Relaxed point defects in MgCoNiSi2 (P4/nmm)

Each is one defect in a periodic cell, named by the atoms that it adds and removes. Nearby atoms may have rearranged, and its site needn't be the most stable one. Unless it was free, the lattice is the bulk crystal's, which may come from another functional.

One interstitial H atom (Co4HMg4Ni4Si8), relaxed in PBEsol with the lattice free:
21
Lattice="-3.7971 -3.8164 0 -7.5941 -3.8164 9.4403 15.1883 15.2657 -18.8806" pbc="T T T"
Mg 12.325 12.39 -16.553
Si 10.42 10.486 -15.375
Si 8.528 8.572 -12.949
H 8.528 10.486 -11.018
Co 4.731 6.669 -9.483
Co 6.629 8.578 -9.427
Si 6.617 6.669 -8.27
Si 6.641 10.486 -8.27
Mg 4.731 4.765 -7.113
Si 2.838 2.853 -5.935
Ni 0.934 2.853 -4.722
Ni 2.832 4.761 -4.727
Si 0.934 0.95 -3.508
Mg -1.036 -0.964 -2.404
Mg -0.894 2.853 -2.404
Si 0.934 0.984 -1.161
Si 0.934 4.721 -1.161
Co -2.864 -0.964 0.027
Co -0.965 0.945 0.013
Ni -6.661 -4.78 4.737
Ni -4.762 -2.872 4.713
